Relaxed structures from a DFT study of the reaction Cl* + H* → HCl(g) (recombinative desorption) at the two atoms of one dimer (Si-Cl and Si-H) on otherwise clean Si(001)-2×1, with one C atom in the nearest like top site that isn't bonded to the site

They can include metastable forms and reference structures, such as a clean host or a free molecule. Learned potentials proposed many of the starting structures, and made any amorphous part.

A slab (CClH33Si111), relaxed in r2SCAN+rVV10 with the first 64 atoms held:
146
Lattice="15.3748 0 0 0 15.3748 0 0 0 22.5" pbc="T T F"
H 1.922 0.789 6
H 5.766 0.789 6
H 9.609 0.789 6
H 13.453 0.789 6
H 1.922 3.055 6
H 5.766 3.055 6
H 9.609 3.055 6
H 13.453 3.055 6
H 1.922 4.633 6
H 5.766 4.633 6
H 9.609 4.633 6
H 13.453 4.633 6
H 1.922 6.899 6
H 5.766 6.899 6
H 9.609 6.899 6
H 13.453 6.899 6
H 1.922 8.476 6
H 5.766 8.476 6
H 9.609 8.476 6
H 13.453 8.476 6
H 1.922 10.742 6
H 5.766 10.742 6
H 9.609 10.742 6
H 13.453 10.742 6
H 1.922 12.32 6
H 5.766 12.32 6
H 9.609 12.32 6
H 13.453 12.32 6
H 1.922 14.586 6
H 5.766 14.586 6
H 9.609 14.586 6
H 13.453 14.586 6
Si 1.922 1.922 6.968
Si 5.766 1.922 6.968
Si 9.609 1.922 6.968
Si 13.453 1.922 6.968
Si 1.922 5.766 6.968
Si 5.766 5.766 6.968
Si 9.609 5.766 6.968
Si 13.453 5.766 6.968
Si 1.922 9.609 6.968
Si 5.766 9.609 6.968
Si 9.609 9.609 6.968
Si 13.453 9.609 6.968
Si 1.922 13.453 6.968
Si 5.766 13.453 6.968
Si 9.609 13.453 6.968
Si 13.453 13.453 6.968
Si 0 1.922 8.327
Si 3.844 1.922 8.327
Si 7.687 1.922 8.327
Si 11.531 1.922 8.327
Si 0 5.766 8.327
Si 3.844 5.766 8.327
Si 7.687 5.766 8.327
Si 11.531 5.766 8.327
Si 0 9.609 8.327
Si 3.844 9.609 8.327
Si 7.687 9.609 8.327
Si 11.531 9.609 8.327
Si 0 13.453 8.327
Si 3.844 13.453 8.327
Si 7.687 13.453 8.327
Si 11.531 13.453 8.327
Si 3.877 0.006 9.699
Si 15.316 -0.001 9.683
Si 3.893 3.843 9.67
Si 7.661 3.845 9.675
Si 11.583 3.847 9.673
Si 15.356 3.844 9.687
Si 3.877 7.68 9.697
Si 7.626 7.688 9.677
Si 11.57 7.692 9.67
Si 15.318 7.686 9.685
Si 3.903 11.533 9.681
Si 7.673 11.533 9.692
Si 11.578 11.53 9.698
Si 15.348 11.531 9.692
Si 7.62 15.371 9.679
Si 11.553 15.368 9.679
Si 1.897 0.001 10.94
Si 1.95 3.843 10.944
Si 9.63 3.865 10.923
Si 1.899 7.685 10.942
Si 9.599 7.735 10.897
Si 1.948 11.531 10.94
Si 9.581 15.326 10.919
Si 9.626 11.527 10.981
Si 5.769 3.839 11.116
Si 13.467 3.846 11.132
Si 13.431 7.69 11.147
Si 5.791 11.539 11.14
Si 13.425 15.367 11.143
Si 5.76 0.025 11.175
Si 5.763 7.661 11.168
Si 13.467 11.526 11.158
Si 9.566 1.895 12.174
Si 9.596 5.824 12.194
Si 1.925 1.92 12.272
Si 1.926 5.765 12.273
Si 1.919 9.609 12.268
Si 9.628 9.595 12.279
Si 1.92 13.454 12.266
Si 9.595 13.452 12.313
Si 13.463 1.927 12.536
Si 13.452 5.755 12.55
Si 5.753 9.61 12.535
Si 5.804 1.971 12.582
Si 5.795 5.711 12.571
Si 13.436 9.603 12.574
Si 5.767 13.461 12.56
Si 13.444 13.454 12.569
Si 11.386 1.893 13.707
Si 0.108 1.81 13.808
Si 3.748 2.039 13.806
Si 7.889 2.121 13.786
Si 7.876 5.518 13.766
Si 3.748 5.646 13.807
Si 11.385 5.82 13.751
Si 0.106 5.872 13.805
Si 0.104 9.498 13.804
Si 7.78 9.525 13.768
Si 11.392 9.646 13.824
Si 3.734 9.717 13.802
Si 3.734 13.35 13.802
Si 0.108 13.56 13.806
Si 11.422 13.332 13.853
Si 7.772 13.619 13.852
C 8.522 3.831 14.305
Si 10.31 3.848 14.39
Si 2.861 0.009 14.538
Si 0.985 3.842 14.54
Si 2.867 7.68 14.536
Si 0.992 11.527 14.538
Si 10.441 15.319 14.548
Si 8.688 11.562 14.561
Si 8.396 7.544 14.976
Si 10.795 7.701 15.016
Si 8.247 0.17 15.209
Si 10.901 11.492 15.246
Si 3.203 3.842 15.268
Si 0.641 7.686 15.26
Si 3.216 11.533 15.261
Si 0.635 15.373 15.267
H 11.305 7.642 16.415
Cl 7.609 7.608 16.902

A slab (CClH33Si111), relaxed in r2SCAN+rVV10 with the first 64 atoms held:
146
Lattice="15.3748 0 0 0 15.3748 0 0 0 22.5" pbc="T T F"
H 1.922 0.789 6
H 5.766 0.789 6
H 9.609 0.789 6
H 13.453 0.789 6
H 1.922 3.055 6
H 5.766 3.055 6
H 9.609 3.055 6
H 13.453 3.055 6
H 1.922 4.633 6
H 5.766 4.633 6
H 9.609 4.633 6
H 13.453 4.633 6
H 1.922 6.899 6
H 5.766 6.899 6
H 9.609 6.899 6
H 13.453 6.899 6
H 1.922 8.476 6
H 5.766 8.476 6
H 9.609 8.476 6
H 13.453 8.476 6
H 1.922 10.742 6
H 5.766 10.742 6
H 9.609 10.742 6
H 13.453 10.742 6
H 1.922 12.32 6
H 5.766 12.32 6
H 9.609 12.32 6
H 13.453 12.32 6
H 1.922 14.586 6
H 5.766 14.586 6
H 9.609 14.586 6
H 13.453 14.586 6
Si 1.922 1.922 6.968
Si 5.766 1.922 6.968
Si 9.609 1.922 6.968
Si 13.453 1.922 6.968
Si 1.922 5.766 6.968
Si 5.766 5.766 6.968
Si 9.609 5.766 6.968
Si 13.453 5.766 6.968
Si 1.922 9.609 6.968
Si 5.766 9.609 6.968
Si 9.609 9.609 6.968
Si 13.453 9.609 6.968
Si 1.922 13.453 6.968
Si 5.766 13.453 6.968
Si 9.609 13.453 6.968
Si 13.453 13.453 6.968
Si 0 1.922 8.327
Si 3.844 1.922 8.327
Si 7.687 1.922 8.327
Si 11.531 1.922 8.327
Si 0 5.766 8.327
Si 3.844 5.766 8.327
Si 7.687 5.766 8.327
Si 11.531 5.766 8.327
Si 0 9.609 8.327
Si 3.844 9.609 8.327
Si 7.687 9.609 8.327
Si 11.531 9.609 8.327
Si 0 13.453 8.327
Si 3.844 13.453 8.327
Si 7.687 13.453 8.327
Si 11.531 13.453 8.327
Si 3.916 0.007 9.692
Si 15.354 0.003 9.693
Si 3.852 3.843 9.678
Si 7.631 3.845 9.681
Si 11.55 3.841 9.676
Si 15.311 3.842 9.682
Si 3.914 7.682 9.691
Si 7.651 7.691 9.671
Si 11.599 7.69 9.673
Si 15.358 7.685 9.691
Si 3.868 11.532 9.689
Si 7.635 11.53 9.693
Si 11.541 11.531 9.694
Si 15.313 11.533 9.681
Si 7.659 15.371 9.677
Si 11.603 15.372 9.676
Si 1.955 0.003 10.943
Si 1.888 3.843 10.942
Si 9.592 3.842 10.935
Si 1.955 7.685 10.945
Si 9.627 7.727 10.889
Si 1.894 11.532 10.938
Si 9.636 15.322 10.901
Si 9.582 11.518 10.977
Si 5.729 3.85 11.122
Si 13.421 3.834 11.137
Si 13.473 7.681 11.149
Si 13.426 11.539 11.139
Si 5.807 0.022 11.165
Si 13.473 0.009 11.16
Si 5.801 7.672 11.164
Si 5.747 11.533 11.151
Si 9.62 1.863 12.197
Si 9.598 5.818 12.185
Si 1.921 1.924 12.272
Si 1.926 5.763 12.273
Si 1.921 9.611 12.267
Si 9.579 9.585 12.279
Si 1.92 13.453 12.266
Si 9.608 13.451 12.282
Si 13.463 9.614 12.541
Si 13.425 1.936 12.581
Si 5.788 1.97 12.571
Si 5.797 5.726 12.572
Si 13.453 5.745 12.552
Si 5.77 9.605 12.557
Si 5.769 13.466 12.557
Si 13.445 13.456 12.563
Si 11.379 5.812 13.743
Si 3.743 1.83 13.807
Si 11.354 1.797 13.809
Si 0.1 2.033 13.81
Si 7.859 2.211 13.778
Si 7.883 5.541 13.76
Si 0.107 5.651 13.809
Si 3.749 5.865 13.806
Si 3.738 9.503 13.8
Si 7.797 9.611 13.811
Si 11.425 9.569 13.773
Si 0.11 9.72 13.805
Si 0.107 13.348 13.804
Si 7.799 13.433 13.812
Si 3.736 13.565 13.801
Si 11.414 13.583 13.822
C 8.543 3.865 14.327
Si 10.337 3.825 14.42
Si 0.992 0.005 14.538
Si 2.845 3.849 14.549
Si 0.989 7.685 14.533
Si 2.855 11.533 14.537
Si 10.498 11.566 14.537
Si 8.681 0.131 14.59
Si 8.349 7.579 14.965
Si 10.752 7.683 15.017
Si 8.289 11.526 15.198
Si 3.217 0.007 15.257
Si 10.906 0.01 15.3
Si 0.62 3.842 15.276
Si 3.212 7.686 15.253
Si 0.63 11.535 15.265
H 11.297 7.661 16.404
Cl 7.602 7.582 16.906

A slab (CClH33Si111), relaxed in r2SCAN+rVV10 with the first 64 atoms held:
146
Lattice="15.3748 0 0 0 15.3748 0 0 0 25" pbc="T T F"
H 1.922 0.789 6
H 5.766 0.789 6
H 9.609 0.789 6
H 13.453 0.789 6
H 1.922 3.055 6
H 5.766 3.055 6
H 9.609 3.055 6
H 13.453 3.055 6
H 1.922 4.633 6
H 5.766 4.633 6
H 9.609 4.633 6
H 13.453 4.633 6
H 1.922 6.899 6
H 5.766 6.899 6
H 9.609 6.899 6
H 13.453 6.899 6
H 1.922 8.476 6
H 5.766 8.476 6
H 9.609 8.476 6
H 13.453 8.476 6
H 1.922 10.742 6
H 5.766 10.742 6
H 9.609 10.742 6
H 13.453 10.742 6
H 1.922 12.32 6
H 5.766 12.32 6
H 9.609 12.32 6
H 13.453 12.32 6
H 1.922 14.586 6
H 5.766 14.586 6
H 9.609 14.586 6
H 13.453 14.586 6
Si 1.922 1.922 6.968
Si 5.766 1.922 6.968
Si 9.609 1.922 6.968
Si 13.453 1.922 6.968
Si 1.922 5.766 6.968
Si 5.766 5.766 6.968
Si 9.609 5.766 6.968
Si 13.453 5.766 6.968
Si 1.922 9.609 6.968
Si 5.766 9.609 6.968
Si 9.609 9.609 6.968
Si 13.453 9.609 6.968
Si 1.922 13.453 6.968
Si 5.766 13.453 6.968
Si 9.609 13.453 6.968
Si 13.453 13.453 6.968
Si 0 1.922 8.327
Si 3.844 1.922 8.327
Si 7.687 1.922 8.327
Si 11.531 1.922 8.327
Si 0 5.766 8.327
Si 3.844 5.766 8.327
Si 7.687 5.766 8.327
Si 11.531 5.766 8.327
Si 0 9.609 8.327
Si 3.844 9.609 8.327
Si 7.687 9.609 8.327
Si 11.531 9.609 8.327
Si 0 13.453 8.327
Si 3.844 13.453 8.327
Si 7.687 13.453 8.327
Si 11.531 13.453 8.327
Si 3.916 0.007 9.692
Si 15.354 0.003 9.694
Si 3.852 3.843 9.678
Si 7.631 3.845 9.68
Si 11.55 3.841 9.676
Si 15.31 3.842 9.682
Si 3.915 7.682 9.691
Si 7.652 7.691 9.671
Si 11.599 7.69 9.673
Si 15.358 7.685 9.691
Si 3.868 11.532 9.689
Si 7.634 11.53 9.693
Si 11.54 11.531 9.694
Si 15.313 11.533 9.682
Si 7.66 15.371 9.676
Si 11.603 15.372 9.676
Si 1.955 0.003 10.943
Si 1.888 3.843 10.941
Si 9.591 3.843 10.934
Si 1.956 7.685 10.944
Si 9.628 7.727 10.89
Si 1.894 11.532 10.939
Si 9.636 15.322 10.901
Si 9.581 11.519 10.977
Si 5.73 3.85 11.121
Si 13.421 3.834 11.138
Si 13.473 7.681 11.149
Si 13.425 11.539 11.14
Si 5.808 0.022 11.165
Si 13.473 0.009 11.161
Si 5.802 7.672 11.164
Si 5.747 11.533 11.151
Si 9.622 1.864 12.196
Si 9.598 5.817 12.186
Si 1.921 1.924 12.272
Si 1.927 5.763 12.273
Si 1.922 9.61 12.267
Si 9.578 9.586 12.279
Si 1.921 13.453 12.266
Si 9.608 13.451 12.284
Si 13.462 9.614 12.543
Si 13.425 1.936 12.581
Si 5.79 1.97 12.57
Si 5.798 5.726 12.572
Si 13.452 5.745 12.553
Si 5.772 9.605 12.557
Si 5.77 13.466 12.557
Si 13.444 13.456 12.565
Si 11.38 5.813 13.744
Si 3.743 1.831 13.806
Si 11.356 1.798 13.81
Si 0.1 2.033 13.81
Si 7.862 2.21 13.776
Si 7.884 5.541 13.761
Si 0.107 5.651 13.809
Si 3.751 5.865 13.806
Si 3.739 9.504 13.8
Si 7.798 9.611 13.812
Si 11.423 9.569 13.774
Si 0.11 9.719 13.804
Si 0.108 13.347 13.805
Si 7.797 13.429 13.814
Si 3.737 13.565 13.802
Si 11.414 13.582 13.824
C 8.545 3.865 14.324
Si 10.339 3.825 14.421
Si 0.992 0.004 14.538
Si 2.845 3.85 14.547
Si 0.99 7.685 14.533
Si 2.856 11.533 14.537
Si 10.496 11.566 14.538
Si 8.68 0.127 14.59
Si 8.349 7.579 14.966
Si 10.752 7.684 15.018
Si 8.289 11.524 15.203
Si 3.217 0.008 15.256
Si 10.904 0.011 15.299
Si 0.622 3.842 15.276
Si 3.214 7.686 15.253
Si 0.631 11.533 15.265
H 11.297 7.661 16.405
Cl 7.601 7.581 16.907

A slab (CH32Si111), relaxed in r2SCAN+rVV10 with the first 64 atoms held:
144
Lattice="15.3748 0 0 0 15.3748 0 0 0 25" pbc="T T F"
H 1.922 0.789 6
H 5.766 0.789 6
H 9.609 0.789 6
H 13.453 0.789 6
H 1.922 3.055 6
H 5.766 3.055 6
H 9.609 3.055 6
H 13.453 3.055 6
H 1.922 4.633 6
H 5.766 4.633 6
H 9.609 4.633 6
H 13.453 4.633 6
H 1.922 6.899 6
H 5.766 6.899 6
H 9.609 6.899 6
H 13.453 6.899 6
H 1.922 8.476 6
H 5.766 8.476 6
H 9.609 8.476 6
H 13.453 8.476 6
H 1.922 10.742 6
H 5.766 10.742 6
H 9.609 10.742 6
H 13.453 10.742 6
H 1.922 12.32 6
H 5.766 12.32 6
H 9.609 12.32 6
H 13.453 12.32 6
H 1.922 14.586 6
H 5.766 14.586 6
H 9.609 14.586 6
H 13.453 14.586 6
Si 1.922 1.922 6.968
Si 5.766 1.922 6.968
Si 9.609 1.922 6.968
Si 13.453 1.922 6.968
Si 1.922 5.766 6.968
Si 5.766 5.766 6.968
Si 9.609 5.766 6.968
Si 13.453 5.766 6.968
Si 1.922 9.609 6.968
Si 5.766 9.609 6.968
Si 9.609 9.609 6.968
Si 13.453 9.609 6.968
Si 1.922 13.453 6.968
Si 5.766 13.453 6.968
Si 9.609 13.453 6.968
Si 13.453 13.453 6.968
Si 0 1.922 8.327
Si 3.844 1.922 8.327
Si 7.687 1.922 8.327
Si 11.531 1.922 8.327
Si 0 5.766 8.327
Si 3.844 5.766 8.327
Si 7.687 5.766 8.327
Si 11.531 5.766 8.327
Si 0 9.609 8.327
Si 3.844 9.609 8.327
Si 7.687 9.609 8.327
Si 11.531 9.609 8.327
Si 0 13.453 8.327
Si 3.844 13.453 8.327
Si 7.687 13.453 8.327
Si 11.531 13.453 8.327
Si 3.917 0.006 9.692
Si 15.356 0.003 9.692
Si 3.847 3.844 9.679
Si 7.622 3.844 9.674
Si 11.548 3.844 9.678
Si 15.303 3.844 9.686
Si 3.917 7.681 9.692
Si 7.661 7.691 9.675
Si 11.606 7.69 9.675
Si 15.356 7.684 9.692
Si 3.866 11.531 9.689
Si 7.629 11.531 9.687
Si 11.544 11.531 9.692
Si 15.31 11.531 9.685
Si 7.661 15.371 9.675
Si 11.606 15.372 9.675
Si 1.956 0.003 10.943
Si 1.883 3.844 10.943
Si 9.578 3.843 10.922
Si 1.956 7.685 10.943
Si 9.638 7.737 10.897
Si 1.893 11.531 10.941
Si 9.638 15.324 10.897
Si 9.577 11.531 10.959
Si 5.728 3.843 11.12
Si 5.747 11.531 11.15
Si 13.424 11.531 11.149
Si 5.81 0.019 11.164
Si 13.477 0.008 11.159
Si 13.414 3.844 11.15
Si 5.81 7.668 11.164
Si 13.477 7.68 11.159
Si 9.626 1.868 12.185
Si 9.627 5.819 12.185
Si 1.923 1.923 12.273
Si 1.923 5.764 12.273
Si 1.925 9.609 12.268
Si 9.61 9.609 12.276
Si 1.925 13.454 12.267
Si 9.61 13.452 12.275
Si 13.428 1.934 12.578
Si 5.795 1.966 12.571
Si 5.794 5.721 12.571
Si 13.428 5.753 12.579
Si 5.775 9.6 12.555
Si 13.45 9.608 12.561
Si 5.775 13.462 12.556
Si 13.45 13.454 12.562
Si 3.747 1.827 13.806
Si 11.358 1.801 13.798
Si 0.101 2.03 13.811
Si 7.875 2.196 13.767
Si 7.875 5.49 13.767
Si 0.101 5.655 13.811
Si 3.747 5.862 13.806
Si 11.358 5.887 13.798
Si 3.743 9.499 13.8
Si 11.417 9.496 13.812
Si 7.803 9.649 13.81
Si 0.111 9.714 13.806
Si 0.112 13.346 13.806
Si 7.804 13.412 13.81
Si 3.743 13.565 13.8
Si 11.417 13.568 13.812
C 8.562 3.843 14.329
Si 10.362 3.844 14.418
Si 0.995 0.003 14.539
Si 2.846 3.844 14.546
Si 0.994 7.682 14.539
Si 2.871 11.532 14.537
Si 10.53 11.532 14.528
Si 8.684 0.109 14.584
Si 8.683 7.578 14.584
Si 8.311 11.531 15.232
Si 3.222 0.005 15.257
Si 10.908 0.004 15.284
Si 0.624 3.843 15.272
Si 3.222 7.683 15.257
Si 10.909 7.684 15.284
Si 0.647 11.53 15.259

A slab (CH32Si111), relaxed in r2SCAN+rVV10 with the first 64 atoms held:
144
Lattice="15.3748 0 0 0 15.3748 0 0 0 25" pbc="T T F"
H 1.922 0.789 6
H 5.766 0.789 6
H 9.609 0.789 6
H 13.453 0.789 6
H 1.922 3.055 6
H 5.766 3.055 6
H 9.609 3.055 6
H 13.453 3.055 6
H 1.922 4.633 6
H 5.766 4.633 6
H 9.609 4.633 6
H 13.453 4.633 6
H 1.922 6.899 6
H 5.766 6.899 6
H 9.609 6.899 6
H 13.453 6.899 6
H 1.922 8.476 6
H 5.766 8.476 6
H 9.609 8.476 6
H 13.453 8.476 6
H 1.922 10.742 6
H 5.766 10.742 6
H 9.609 10.742 6
H 13.453 10.742 6
H 1.922 12.32 6
H 5.766 12.32 6
H 9.609 12.32 6
H 13.453 12.32 6
H 1.922 14.586 6
H 5.766 14.586 6
H 9.609 14.586 6
H 13.453 14.586 6
Si 1.922 1.922 6.968
Si 5.766 1.922 6.968
Si 9.609 1.922 6.968
Si 13.453 1.922 6.968
Si 1.922 5.766 6.968
Si 5.766 5.766 6.968
Si 9.609 5.766 6.968
Si 13.453 5.766 6.968
Si 1.922 9.609 6.968
Si 5.766 9.609 6.968
Si 9.609 9.609 6.968
Si 13.453 9.609 6.968
Si 1.922 13.453 6.968
Si 5.766 13.453 6.968
Si 9.609 13.453 6.968
Si 13.453 13.453 6.968
Si 0 1.922 8.327
Si 3.844 1.922 8.327
Si 7.687 1.922 8.327
Si 11.531 1.922 8.327
Si 0 5.766 8.327
Si 3.844 5.766 8.327
Si 7.687 5.766 8.327
Si 11.531 5.766 8.327
Si 0 9.609 8.327
Si 3.844 9.609 8.327
Si 7.687 9.609 8.327
Si 11.531 9.609 8.327
Si 0 13.453 8.327
Si 3.844 13.453 8.327
Si 7.687 13.453 8.327
Si 11.531 13.453 8.327
Si 3.877 0.006 9.697
Si 15.316 -0.001 9.684
Si 3.895 3.844 9.67
Si 7.658 3.844 9.671
Si 11.59 3.844 9.666
Si 15.359 3.844 9.686
Si 3.877 7.682 9.697
Si 7.624 7.691 9.682
Si 11.554 7.694 9.679
Si 15.315 7.688 9.684
Si 3.908 11.531 9.685
Si 7.674 11.531 9.691
Si 11.584 11.531 9.693
Si 15.351 11.531 9.692
Si 7.624 15.371 9.682
Si 11.553 15.368 9.679
Si 1.898 0.002 10.94
Si 1.951 3.844 10.945
Si 9.635 3.844 10.903
Si 1.897 7.687 10.94
Si 9.585 7.742 10.925
Si 1.951 11.532 10.941
Si 9.585 15.32 10.926
Si 9.633 11.531 10.967
Si 5.77 3.844 11.118
Si 13.47 3.844 11.127
Si 13.424 7.695 11.143
Si 5.797 11.531 11.148
Si 13.424 15.367 11.143
Si 5.759 0.022 11.172
Si 5.759 7.665 11.172
Si 13.47 11.532 11.156
Si 9.569 1.892 12.178
Si 9.569 5.796 12.179
Si 1.924 1.92 12.27
Si 1.923 5.768 12.271
Si 1.918 9.609 12.266
Si 9.596 9.619 12.303
Si 9.596 13.443 12.304
Si 1.919 13.455 12.267
Si 13.462 1.929 12.535
Si 13.461 5.758 12.534
Si 5.798 1.97 12.574
Si 5.799 5.717 12.574
Si 5.766 9.604 12.556
Si 13.439 9.607 12.572
Si 5.766 13.458 12.556
Si 13.439 13.456 12.572
Si 11.39 1.896 13.715
Si 11.39 5.792 13.716
Si 0.107 1.811 13.806
Si 3.747 2.038 13.804
Si 7.878 2.128 13.778
Si 3.747 5.649 13.804
Si 7.879 5.56 13.779
Si 0.105 5.875 13.806
Si 0.105 9.5 13.806
Si 7.775 9.463 13.835
Si 3.734 9.714 13.801
Si 11.411 9.733 13.846
Si 3.735 13.349 13.802
Si 11.412 13.33 13.847
Si 0.106 13.562 13.806
Si 7.775 13.597 13.835
C 8.492 3.843 14.286
Si 10.28 3.844 14.342
Si 2.862 0.009 14.538
Si 0.983 3.843 14.538
Si 2.858 7.679 14.533
Si 10.434 7.745 14.531
Si 0.99 11.531 14.539
Si 10.435 15.318 14.53
Si 8.651 11.53 14.573
Si 8.245 0.159 15.183
Si 8.245 7.527 15.185
Si 0.635 -0.001 15.266
Si 3.201 3.844 15.262
Si 0.632 7.687 15.266
Si 3.214 11.531 15.258
Si 10.879 11.531 15.299
